Relaxed surfaces of Ga2Be4Ge3SiN10 (P21)

Miller indices refer to the conventional cell with roughly a = 6.0 Å, b = 4.9 Å, c = 13.1 Å, beta = 96.7°. A slab's termination, or an adsorbate's site, needn't be the most stable one. Unless it was free, the lattice is the bulk crystal's, which may come from another functional.

A (102) slab (24 Be, 12 Ga, 18 Ge, 60 N and 6 Si atoms), relaxed in r2SCAN with the first 44 atoms held:
120
Lattice="4.8797 0 0 0 18.6802 0 0 0 26.3412" pbc="T T F"
N 0.66 5.829 11.062
Be 2.451 5.861 11.083
Be 4.866 12.04 11.114
N 3.138 12.055 11.116
N 3.088 1.301 11.45
Be 0.026 1.358 11.438
Ga 2.443 13.779 11.489
N 0.515 13.713 11.592
N 0.571 3.021 11.807
N 3.103 9.194 11.846
Ge 2.45 3.018 11.856
Be 0.015 9.232 11.881
N 2.96 17.239 12.224
N 0.58 10.859 12.288
Ge 2.45 10.865 12.327
Ga 0.009 17.15 12.296
N 0.698 0.22 12.621
Si 2.44 0.186 12.637
N 3.014 6.3 12.717
Ge 0.009 6.354 12.729
Ge 2.448 8.029 13.118
N 0.574 8.084 13.13
Si 0 14.197 13.21
N 3.138 14.163 13.226
Ge 0.011 3.518 13.52
N 3.02 3.524 13.559
N 0.521 15.824 13.623
Ga 2.449 15.913 13.551
N 0.664 5.189 14.001
Be 2.455 5.151 13.966
Ge 0.01 11.365 13.991
N 3.011 11.362 14.04
N 2.955 0.67 14.254
Ga 0.003 0.604 14.358
Be 2.465 13.025 14.409
N 0.648 13.082 14.397
N 0.698 2.329 14.731
Be 2.426 2.343 14.733
Be 0.011 8.522 14.764
N 3.099 8.554 14.785
N 0.66 10.126 15.206
Be 2.451 10.158 15.227
Be 4.866 16.337 15.258
N 3.138 16.352 15.26
N 3.208 7.721 6.858
Be 4.767 7.885 7.204
Ga 2.359 9.236 7.433
N 3.209 15.693 7.403
N 0.531 9.389 7.459
Be 4.812 15.79 7.568
N 0.631 17.279 7.719
Ge 2.442 17.326 7.702
N 3.209 4.921 7.758
Be 4.785 5.058 8.03
N 0.605 6.566 8.113
Ge 2.496 6.567 8.061
N 2.989 12.938 8.13
Ga 4.813 12.841 8.272
N 0.72 14.542 8.389
Si 2.478 14.545 8.461
N 3.048 2.041 8.682
Ge 4.791 2.168 8.848
N 0.631 3.814 8.918
Ge 2.497 3.782 8.938
Si 0.017 9.887 9.016
N 3.151 9.865 9.048
Ge 0.023 17.891 9.339
N 0.545 11.514 9.447
Ga 2.466 11.596 9.394
N 3.045 17.95 9.389
N 0.715 0.885 9.808
Be 2.49 0.856 9.817
Ge 0.006 7.096 9.86
N 3.007 7.066 9.868
N 2.94 15.063 10.111
Ga 4.876 14.979 10.228
Be 2.472 8.712 10.279
N 0.65 8.797 10.263
N 0.696 16.711 10.572
Be 2.425 16.707 10.597
N 3.102 4.263 10.655
Be 4.867 4.276 10.72
N 3.081 5.576 15.564
Be 0.021 5.678 15.59
Ga 2.429 18.058 15.633
N 0.498 18.014 15.7
N 0.563 7.305 15.962
Ge 2.441 7.294 15.989
Be 0.013 13.532 16.027
N 3.1 13.461 15.968
N 2.974 2.856 16.382
N 0.573 15.158 16.396
Ga 0.016 2.781 16.473
Ge 2.442 15.118 16.461
N 0.701 4.514 16.785
Si 2.448 4.49 16.822
Ge 0.023 10.636 16.903
N 3.036 10.577 16.86
Ge 2.462 12.303 17.349
N 0.591 12.352 17.253
Si 0.04 18.489 17.379
N 3.159 18.495 17.439
Ga 2.369 1.512 17.568
N 0.543 1.431 17.698
N 3.036 7.814 17.721
Ge 0.05 7.84 17.783
Be 2.346 9.361 17.778
N 0.764 9.47 18.06
Ge 0.05 15.665 18.204
N 3.042 15.714 18.174
Be 2.352 17.227 18.26
N 2.963 4.99 18.37
Ga 4.789 5.159 18.409
N 0.754 17.351 18.407
Be 2.321 6.507 18.63
Be 4.797 13.076 18.669
N 3.201 12.985 18.83
N 0.763 6.666 18.97
Be 2.365 14.348 19.073
N 0.769 14.354 19.181

A (001) slab (8 Be, 4 Ga, 6 Ge, 20 N and 2 Si atoms), relaxed in r2SCAN:
40
Lattice="4.8797 0 0 0 5.9699 0 0 0 25.1508" pbc="T T F"
N 0.507 1.523 7.102
N 0.514 4.479 7.084
Ga 2.312 1.517 7.193
Ga 2.318 4.477 7.186
Be 0.01 0.006 7.774
Si 0.035 3.01 7.834
N 3.164 0.012 7.872
N 3.164 2.997 7.936
N 0.654 3.04 9.542
Be 2.454 3 9.638
N 0.599 5.932 9.586
Ge 2.458 5.967 9.628
Ge 0.038 1.52 10.429
N 3.119 4.426 10.408
Be 0.039 4.477 10.391
N 3.031 1.549 10.477
N 0.591 4.524 12.11
Ge 2.463 4.477 12.143
N 0.674 1.465 12.182
Be 2.465 1.501 12.185
Be 0.025 0.005 12.966
N 3.114 0.041 12.969
Ge 0.023 2.999 13.008
N 3.03 2.952 13.041
N 0.68 3.05 14.743
N 0.591 5.927 14.674
Ge 2.478 5.956 14.722
Be 2.479 2.999 14.76
Ge 0.018 1.509 15.523
Be 0.014 4.476 15.513
N 3.039 1.544 15.565
N 3.094 4.436 15.609
N 0.724 4.479 17.215
N 0.724 1.495 17.278
Si 2.475 4.466 17.316
Be 2.45 1.501 17.377
Ga 4.757 2.999 17.965
N 2.947 5.953 18.049
Ga 4.752 5.959 17.958
N 2.954 2.997 18.067

A (102) slab (24 Be, 12 Ga, 18 Ge, 60 N and 6 Si atoms), relaxed in r2SCAN with the first 52 atoms held:
120
Lattice="4.8797 0 0 0 18.6802 0 0 0 27.8955" pbc="T T F"
N 3.088 1.301 11.45
Be 0.026 1.358 11.438
Ga 2.443 13.779 11.489
N 0.515 13.713 11.592
N 0.571 3.021 11.807
N 3.103 9.194 11.846
Ge 2.45 3.018 11.856
Be 0.015 9.232 11.881
N 2.96 17.239 12.224
N 0.58 10.859 12.288
Ge 2.45 10.865 12.327
Ga 0.009 17.15 12.296
N 0.698 0.22 12.621
Si 2.44 0.186 12.637
N 3.014 6.3 12.717
Ge 0.009 6.354 12.729
Ge 2.448 8.029 13.118
N 0.574 8.084 13.13
Si 0 14.197 13.21
N 3.138 14.163 13.226
Ge 0.011 3.518 13.52
N 3.02 3.524 13.559
N 0.521 15.824 13.623
Ga 2.449 15.913 13.551
N 0.664 5.189 14.001
Be 2.455 5.151 13.966
Ge 0.01 11.365 13.991
N 3.011 11.362 14.04
N 2.955 0.67 14.254
Ga 0.003 0.604 14.358
Be 2.465 13.025 14.409
N 0.648 13.082 14.397
N 0.698 2.329 14.731
Be 2.426 2.343 14.733
Be 0.011 8.522 14.764
N 3.099 8.554 14.785
N 0.66 10.126 15.206
Be 2.451 10.158 15.227
Be 4.866 16.337 15.258
N 3.138 16.352 15.26
N 3.088 5.598 15.594
Be 0.026 5.655 15.582
Ga 2.443 18.076 15.633
N 0.515 18.01 15.737
N 0.571 7.318 15.951
Ge 2.45 7.316 16
Be 0.015 13.529 16.025
N 3.103 13.491 15.99
Ga 0.009 2.767 16.44
N 2.96 2.856 16.368
N 0.58 15.156 16.432
Ge 2.45 15.162 16.471
N 3.2 7.729 6.857
Be 4.757 7.906 7.212
Ga 2.343 9.251 7.413
N 0.525 9.392 7.468
N 3.193 4.927 7.767
Be 4.769 5.065 8.038
N 0.592 6.568 8.114
Ge 2.482 6.579 8.051
N 3.024 2.047 8.671
Ge 4.762 2.167 8.84
N 0.611 3.813 8.932
Ge 2.48 3.786 8.941
N 3.148 9.899 9.016
Si 0.024 9.992 9
N 2.987 17.927 9.432
Ga 2.327 11.489 9.54
N 0.51 11.562 9.495
Ge 4.702 17.917 9.547
Be 2.461 0.799 9.736
N 0.699 0.868 9.775
Ge 0.001 7.128 9.849
N 2.998 7.083 9.863
N 2.92 15.029 10.151
Be 2.447 8.712 10.267
N 0.637 8.815 10.26
Ga 4.717 14.947 10.322
Be 2.418 16.602 10.355
N 0.701 16.649 10.469
N 3.094 4.273 10.659
Be 4.862 4.283 10.702
N 0.652 5.839 11.049
Be 2.455 5.892 11.058
Be 4.874 12.043 11.061
N 3.149 12.051 11.112
N 0.696 4.526 16.797
Si 2.448 4.504 16.843
N 3.05 10.618 16.882
Ge 0.045 10.679 16.894
Ge 2.438 12.347 17.283
N 0.589 12.377 17.254
Si 0.046 18.482 17.399
N 3.162 18.487 17.46
Ga 2.365 1.501 17.565
Ge 0.021 7.866 17.647
N 0.537 1.443 17.703
N 3.034 7.852 17.689
Be 2.364 9.383 17.741
N 0.772 9.454 18.044
Ge 0.064 15.634 18.238
N 3.041 15.68 18.198
Be 2.348 17.215 18.28
N 2.926 5.028 18.415
Ga 4.747 5.115 18.378
N 0.752 17.343 18.431
Be 2.408 6.619 18.986
N 0.672 6.688 18.994
N 3.105 12.893 19.007
Be 2.295 14.426 19.107
Be 4.877 12.956 19.197
N 0.739 14.412 19.327
Ge 2.262 11.732 20.15
N 0.546 11.763 20.271
N 2.937 7.351 20.493
Ga 4.75 7.533 20.501
N 3.175 10.242 20.622
Be 4.802 10.367 20.746
Si 2.286 8.842 20.856
N 0.697 8.984 21.255

A (100) slab (16 Be, 8 Ga, 12 Ge, 40 N and 4 Si atoms), relaxed in r2SCAN with the first 32 atoms held:
80
Lattice="4.8797 0 0 0 13.0547 0 0 0 25.4741" pbc="T T F"
N 2.955 0.988 10.513
Ga 0.003 0.872 10.552
N 0.515 12.067 10.808
Ga 2.443 12.183 10.769
Ge 0.01 8.73 11.17
N 3.011 8.696 11.206
N 0.66 7.001 11.322
Be 2.451 7.012 11.359
N 3.02 3.635 11.789
Ge 0.011 3.654 11.754
N 0.698 1.967 11.935
Be 2.426 1.977 11.945
Si 0 11.414 12.365
N 3.138 11.377 12.356
Be 2.465 9.747 12.547
N 0.648 9.798 12.574
Ge 0.009 6.348 12.944
N 3.014 6.313 12.9
Be 2.455 4.633 13.136
N 0.664 4.641 13.187
Ga 0.009 1.221 13.533
N 2.96 1.335 13.534
N 0.521 12.409 13.717
Ga 2.449 12.523 13.718
Be 0.015 9.11 14.116
N 3.103 9.103 14.064
Ge 2.448 7.395 14.308
N 0.574 7.43 14.351
N 3.088 3.945 14.677
Be 0.026 3.997 14.704
Si 2.44 2.33 14.886
N 0.698 2.366 14.896
N 3.058 5.53 7.073
N 0.767 3.895 7.297
Ge 4.817 5.419 7.273
Be 2.346 4.076 7.46
N 2.99 0.641 7.623
Ga 4.816 0.408 7.704
N 0.521 11.723 7.76
Ga 2.319 11.95 7.857
N 3.189 8.381 8.204
Ge 2.479 6.732 8.338
N 0.607 6.764 8.361
Be 4.778 8.275 8.464
Be 0.036 3.254 8.721
N 3.102 3.243 8.758
Si 2.449 1.631 8.93
N 0.702 1.665 8.918
N 3.138 11.08 9.321
Be 4.864 11.058 9.256
N 0.592 9.395 9.51
Ge 2.464 9.386 9.532
Be 4.876 6.019 10.024
N 3.097 6.052 10.01
N 0.572 4.358 10.128
Ge 2.451 4.33 10.166
Be 4.852 11.728 15.248
N 3.129 11.805 15.348
N 0.567 10.115 15.454
Ge 2.437 10.103 15.485
Be 0.044 6.757 15.945
N 3.129 6.754 15.928
N 0.599 5.062 16.044
Ge 2.472 5.049 16.085
N 2.961 1.688 16.468
Ga 0.021 1.606 16.587
N 0.543 12.828 16.782
Ga 2.468 12.892 16.822
Be 2.319 7.804 17.012
Ge 0.052 9.248 17.13
N 3.037 9.347 17.139
N 0.751 7.625 17.166
Ge 4.839 4.204 17.534
Be 2.343 2.794 17.622
N 3.072 4.277 17.653
N 0.778 2.703 17.977
Si 4.783 11.846 18.023
Be 2.384 10.521 18.207
N 3.174 11.97 18.328
N 0.77 10.473 18.362

A (10-1) slab (16 Be, 8 Ga, 12 Ge, 40 N and 4 Si atoms), relaxed in r2SCAN with the first 28 atoms held:
80
Lattice="4.8797 0 0 0 13.7142 0 0 0 25.3421" pbc="T T F"
N 3.138 9.526 10.942
N 0.574 5.104 11.034
Ge 2.448 5.091 10.98
Si 0 9.555 10.966
N 0.571 2.223 11.531
Ge 2.45 2.177 11.55
Be 0.015 6.72 11.548
N 3.103 6.736 11.499
Be 0.011 3.807 12.122
N 0.698 12.994 12.138
N 3.099 3.802 12.16
Be 2.426 12.999 12.152
N 0.521 9.867 12.615
N 3.02 0.847 12.727
Ge 0.011 0.879 12.705
Ga 2.449 9.969 12.665
N 0.58 7.038 13.195
Ge 2.45 7.006 13.217
Ga 0.009 11.63 13.257
N 2.96 11.732 13.307
N 0.66 4.083 13.762
Be 2.451 4.078 13.8
N 3.138 8.606 13.784
Be 4.866 8.601 13.77
N 0.664 1.149 14.423
Be 2.455 1.165 14.374
Ge 0.01 5.708 14.372
N 3.011 5.662 14.391
N 0.523 11.841 6.938
Ga 2.315 12.016 7.113
N 0.608 8.986 7.629
Ga 4.832 13.446 7.654
N 3.003 13.66 7.671
Ge 2.351 8.953 7.792
N 3.164 10.542 7.996
Be 0.006 10.569 7.954
N 0.762 6.016 8.22
Be 2.343 6.023 8.472
Ge 0.059 7.583 8.714
N 3.064 7.553 8.688
N 0.751 3.048 8.837
Be 2.319 3.152 9.011
Ge 0.066 4.633 9.222
N 3.05 4.711 9.225
N 0.71 0.32 9.282
Si 2.452 0.314 9.275
N 3.106 1.836 9.812
Be 0.054 1.907 9.794
N 0.519 10.825 9.856
Ga 2.445 10.967 9.86
Ga 0.016 12.625 10.408
N 2.959 12.738 10.42
N 0.652 8.015 10.473
Be 2.436 7.977 10.505
N 2.998 2.774 14.865
Ge 4.861 2.801 14.921
Si 2.44 12.051 14.949
N 0.689 12.048 15.008
Be 0.002 13.617 15.433
N 3.09 13.586 15.448
N 0.542 8.884 15.536
Ga 2.47 8.961 15.589
N 0.68 6.063 16.15
N 2.959 10.779 16.082
Be 2.5 6.031 16.249
Ga 0.011 10.634 16.178
Si 4.748 7.545 16.361
N 0.604 3.18 16.676
Ge 2.496 3.251 16.683
N 3.147 7.584 16.659
Be 4.75 4.714 16.929
N 3.194 4.823 17.083
Ge 2.504 0.319 17.216
N 0.628 0.344 17.257
Be 4.788 1.864 17.448
Be 2.347 11.289 17.597
N 3.206 1.886 17.691
N 0.784 11.05 17.885
Ge 4.838 12.59 18.126
N 3.077 12.61 18.262

A (100) slab (32 Be, 16 Ga, 24 Ge, 80 N and 8 Si atoms), relaxed in r2SCAN:
160
Lattice="4.8797 0 0 0 26.1093 0 0 0 25.9848" pbc="T T F"
N 2.993 0.678 6.986
Ga 4.815 0.45 7.073
N 0.526 24.823 7.124
Ga 2.322 25.05 7.202
N 3.208 8.335 7.55
N 3.198 21.418 7.566
Be 4.802 8.204 7.826
Be 4.799 21.277 7.827
N 0.601 6.728 7.873
N 0.592 19.793 7.856
Ge 2.321 19.905 7.938
Ge 2.331 6.838 7.964
N 0.712 1.742 8.252
Si 2.471 1.686 8.294
N 3.187 3.23 8.255
N 0.727 14.792 8.289
N 3.196 16.288 8.264
Be 4.794 3.214 8.443
Be 4.821 16.233 8.418
N 3.206 11.105 8.633
Si 2.336 14.892 8.593
N 3.145 24.15 8.65
Be 4.869 24.13 8.604
Ge 2.491 9.474 8.811
N 0.6 9.431 8.859
N 0.585 22.479 8.866
Ge 2.456 22.478 8.883
Be 4.756 10.954 8.979
Be 0.029 5.988 9.288
Be 0.03 19.061 9.283
N 3.137 6.002 9.388
N 3.136 19.091 9.375
N 0.592 4.322 9.517
Ge 2.466 4.298 9.544
N 0.587 17.4 9.503
Ge 2.459 17.404 9.556
Ga 0.017 13.866 9.806
Ga 0 0.874 9.913
N 2.941 0.977 9.884
N 2.971 13.975 9.873
Ga 2.455 12.101 10.006
N 0.525 12.036 10.145
Ga 2.448 25.235 10.106
N 0.517 25.127 10.159
Ge 0.014 8.709 10.529
N 3.014 8.706 10.536
Ge 0.015 21.799 10.532
N 3.012 21.781 10.561
N 0.679 6.99 10.708
Be 2.461 7.033 10.747
N 0.671 20.066 10.705
Be 2.449 20.104 10.76
N 3.021 3.628 11.208
Ge 0.008 3.653 11.177
Ge 0.01 16.683 11.155
N 3.016 16.685 11.196
N 0.695 1.955 11.307
Be 2.43 1.973 11.324
N 0.686 14.983 11.272
Be 2.412 15.029 11.375
N 3.137 11.387 11.686
Si 4.878 11.407 11.722
N 3.135 24.44 11.708
Si 0.001 24.483 11.71
Be 2.479 9.739 11.864
N 0.657 9.798 11.916
Be 2.469 22.815 11.895
N 0.652 22.865 11.927
Ge 0.019 6.348 12.319
N 3.026 6.311 12.265
Ge 0.014 19.401 12.308
N 3.018 19.372 12.263
Be 2.464 4.633 12.526
Be 2.458 17.682 12.526
N 0.674 4.641 12.587
N 0.667 17.689 12.567
Ga 0.009 1.231 12.931
N 2.96 1.335 12.919
Ga 0.007 14.262 12.896
N 2.955 14.39 12.908
N 0.52 12.408 13.065
Ga 2.449 12.513 13.054
N 0.515 25.463 13.077
Ga 2.447 25.591 13.088
N 3.114 9.102 13.398
N 3.107 22.164 13.418
Be 0.024 9.11 13.459
Be 0.018 22.17 13.459
N 0.586 7.433 13.72
Ge 2.459 7.395 13.666
N 0.579 20.481 13.722
Ge 2.454 20.452 13.676
N 3.097 3.945 14.069
Be 0.039 4.004 14.121
Be 0.029 17.037 14.089
N 3.092 16.988 14.058
Si 2.438 2.336 14.263
N 0.697 2.356 14.299
N 0.696 15.413 14.277
Si 2.441 15.37 14.275
Be 4.852 24.824 14.61
N 3.134 11.788 14.678
Be 4.869 11.77 14.661
N 3.126 24.87 14.713
N 0.581 10.116 14.777
Ge 2.447 10.09 14.808
N 0.576 23.167 14.789
Ge 2.45 23.17 14.829
Be 0.021 6.71 15.238
Be 0.009 19.749 15.225
N 3.119 6.754 15.277
N 3.111 19.787 15.28
N 0.575 5.037 15.449
N 0.572 18.072 15.424
Ge 2.454 5.034 15.456
Ge 2.455 18.053 15.453
N 2.964 1.707 15.84
N 2.957 14.726 15.826
Ga 0.008 14.618 15.879
Ga 0.015 1.642 15.979
N 0.501 12.766 16.101
Ga 2.44 12.87 16.072
N 0.531 25.877 16.111
Ga 2.457 25.986 16.179
Ge 0.026 9.446 16.44
Ge 0.019 22.449 16.428
N 3.032 9.422 16.467
N 3.026 22.452 16.482
N 0.697 7.741 16.597
N 0.696 20.762 16.61
Be 2.469 7.755 16.697
Be 2.47 20.791 16.702
Be 2.316 2.79 17.006
N 3.04 4.313 17.125
Ge 0.017 17.374 17.102
N 3.025 17.374 17.119
Ge 0.051 4.27 17.174
N 0.705 15.703 17.335
N 0.766 2.638 17.352
Be 2.43 15.723 17.38
Si 4.776 24.961 17.392
Be 2.354 10.529 17.542
Be 2.381 23.619 17.567
N 0.747 10.513 17.73
N 3.152 12.001 17.733
Si 0.031 12.058 17.691
N 0.756 23.565 17.721
N 3.166 25.061 17.696
Ge 4.771 6.905 18.02
Ge 4.761 19.948 18.047
N 3.04 7.016 18.111
N 3.032 20.059 18.129
Be 2.362 5.54 18.158
Be 2.359 18.575 18.158
N 0.768 5.409 18.434
N 0.758 18.435 18.419
Ga 4.762 14.803 18.783
Ga 2.375 13.294 18.912
N 2.965 15.03 18.861
N 0.553 13.066 18.999
